Relaxed surfaces of YTmBi2 (R-3m)

Miller indices refer to the conventional cell with roughly a = 4.5 Å, c = 21.8 Å. A slab's termination, or an adsorbate's site, needn't be the most stable one. Unless it was free, the lattice is the bulk crystal's, which may come from another functional.

A (10-14) slab (6 Bi, 3 Tm and 3 Y atoms), relaxed in RPBE:
12
Lattice="4.4989 0 0 0 8.9971 0 0 0 21.692" pbc="T T F"
Bi 0 4.522 7.516
Bi 0 8.973 7.542
Y 2.249 2.249 7.783
Tm 2.249 6.747 7.822
Tm 0 -0.001 10.846
Bi 2.249 2.229 10.842
Y 0 4.498 10.846
Bi 2.249 6.767 10.85
Tm 2.249 2.249 13.87
Y 2.249 6.746 13.909
Bi 0 0.023 14.15
Bi 0 4.473 14.176

A (10-14) slab with H added as an adsorbate (12 Bi, 1 H, 6 Tm and 6 Y atoms), relaxed in RPBE with the first 16 atoms held:
25
Lattice="-8.9978 0 0 -4.4989 -8.9971 0 0 0 21.692" pbc="T T F"
Bi -8.998 -4.475 6.266
Bi -4.499 -4.475 6.266
Bi -8.998 -0.025 6.292
Bi -4.499 -0.025 6.292
Y -11.247 -6.748 6.533
Y -6.748 -6.748 6.533
Tm -6.748 -2.25 6.572
Tm -2.249 -2.25 6.572
Bi -11.247 -6.768 9.592
Bi -6.748 -6.768 9.592
Y -8.998 -4.499 9.596
Y -4.499 -4.499 9.596
Bi -6.748 -2.23 9.6
Bi -2.249 -2.23 9.6
Tm -4.499 -0.001 9.596
Tm 0 -0.001 9.596
Tm -6.756 -6.892 12.607
Tm -11.239 -6.648 12.623
Y -6.756 -2.105 12.647
Y -2.241 -2.36 12.666
Bi -8.999 -8.98 12.919
Bi -4.499 -8.969 12.919
Bi -8.816 -4.524 12.947
Bi -4.701 -4.525 12.945
H -2.279 -4.533 13.258

A (10-14) slab with H added as an adsorbate (12 Bi, 1 H, 6 Tm and 6 Y atoms), relaxed in RPBE with the first 16 atoms held:
25
Lattice="-8.9978 0 0 -4.4989 -8.9971 0 0 0 21.692" pbc="T T F"
Bi -8.998 -4.475 6.266
Bi -4.499 -4.475 6.266
Bi -8.998 -0.025 6.292
Bi -4.499 -0.025 6.292
Y -11.247 -6.748 6.533
Y -6.748 -6.748 6.533
Tm -6.748 -2.25 6.572
Tm -2.249 -2.25 6.572
Bi -11.247 -6.768 9.592
Bi -6.748 -6.768 9.592
Y -8.998 -4.499 9.596
Y -4.499 -4.499 9.596
Bi -6.748 -2.23 9.6
Bi -2.249 -2.23 9.6
Tm -4.499 -0.001 9.596
Tm 0 -0.001 9.596
Tm -6.748 -6.772 12.628
Tm -11.247 -6.734 12.629
Y -6.748 -2.256 12.677
Bi -13.46 -8.952 12.862
Bi -9.035 -8.952 12.862
Bi -8.959 -4.557 12.893
Bi -4.537 -4.557 12.893
Y -2.249 -2.256 12.996
H -2.249 -2.253 14.981

A (10-14) slab with H added as an adsorbate (12 Bi, 1 H, 6 Tm and 6 Y atoms), relaxed in RPBE with the first 16 atoms held:
25
Lattice="-8.9978 0 0 -4.4989 -8.9971 0 0 0 21.692" pbc="T T F"
Bi -8.998 -4.475 6.266
Bi -4.499 -4.475 6.266
Bi -8.998 -0.025 6.292
Bi -4.499 -0.025 6.292
Y -11.247 -6.748 6.533
Y -6.748 -6.748 6.533
Tm -6.748 -2.25 6.572
Tm -2.249 -2.25 6.572
Bi -11.247 -6.768 9.592
Bi -6.748 -6.768 9.592
Y -8.998 -4.499 9.596
Y -4.499 -4.499 9.596
Bi -6.748 -2.23 9.6
Bi -2.249 -2.23 9.6
Tm -4.499 -0.001 9.596
Tm 0 -0.001 9.596
Tm -11.263 -6.741 12.608
Tm -6.733 -6.741 12.608
Y -6.91 -2.241 12.702
Y -2.088 -2.241 12.702
Bi -4.499 -8.823 12.795
Bi -8.998 -4.684 12.823
Bi -4.499 -4.463 12.93
Bi -4.499 -0.009 12.895
H -8.998 -2.29 13.603

A (10-14) slab with CO added as an adsorbate (12 Bi, 1 C, 1 O, 6 Tm and 6 Y atoms), relaxed in RPBE with the first 16 atoms held:
26
Lattice="-8.9978 0 0 -4.4989 -8.9971 0 0 0 21.692" pbc="T T F"
Bi -8.998 -4.475 6.266
Bi -4.499 -4.475 6.266
Bi -8.998 -0.025 6.292
Bi -4.499 -0.025 6.292
Y -11.247 -6.748 6.533
Y -6.748 -6.748 6.533
Tm -6.748 -2.25 6.572
Tm -2.249 -2.25 6.572
Bi -11.247 -6.768 9.592
Bi -6.748 -6.768 9.592
Y -8.998 -4.499 9.596
Y -4.499 -4.499 9.596
Bi -6.748 -2.23 9.6
Bi -2.249 -2.23 9.6
Tm -4.499 -0.001 9.596
Tm 0 -0.001 9.596
Tm -6.748 -6.751 12.617
Tm -11.247 -6.754 12.669
Y -6.748 -2.244 12.661
Y -2.249 -2.247 12.658
Bi -8.99 -8.978 12.902
Bi -4.507 -8.978 12.902
Bi -8.988 -4.514 12.924
Bi -4.509 -4.514 12.924
C -11.247 -6.455 15.132
O -11.247 -6.31 16.271

A (10-14) slab with CO added as an adsorbate (12 Bi, 1 C, 1 O, 6 Tm and 6 Y atoms), relaxed in RPBE with the first 16 atoms held:
26
Lattice="-8.9978 0 0 -4.4989 -8.9971 0 0 0 21.692" pbc="T T F"
Bi -8.998 -4.475 6.266
Bi -4.499 -4.475 6.266
Bi -8.998 -0.025 6.292
Bi -4.499 -0.025 6.292
Y -11.247 -6.748 6.533
Y -6.748 -6.748 6.533
Tm -6.748 -2.25 6.572
Tm -2.249 -2.25 6.572
Bi -11.247 -6.768 9.592
Bi -6.748 -6.768 9.592
Y -8.998 -4.499 9.596
Y -4.499 -4.499 9.596
Bi -6.748 -2.23 9.6
Bi -2.249 -2.23 9.6
Tm -4.499 -0.001 9.596
Tm 0 -0.001 9.596
Tm -11.252 -6.742 12.623
Tm -6.748 -6.748 12.618
Y -6.751 -2.254 12.656
Y -2.241 -2.261 12.708
Bi -9.01 -8.964 12.89
Bi -4.492 -8.967 12.901
Bi -8.99 -4.532 12.928
Bi -4.509 -4.528 12.93
C -2.529 -1.922 15.213
O -2.667 -1.752 16.339
